Relaxed crystal structures

ZnMn2O4 (I41/amd), relaxed in PBE:
{"group": "I4_1/amd", "origin": 2, "cell": {"a": 5.731, "c": 9.457}, "sites": [["Zn", "4a", 0, 0.75, 0.125], ["Mn", "8d", 0, 0, 0.5], ["O", "16h", 0, 0.0255, 0.2537]]}

MnTa2O6 (P-31m), relaxed in PBE:
{"group": "P-31m", "cell": {"a": 5.245, "c": 4.645}, "sites": [["Mn", "1a", 0, 0, 0], ["Ta", "2d", "1/3", "2/3", 0.5], ["O", "6k", 0.3549, 0, 0.27]]}
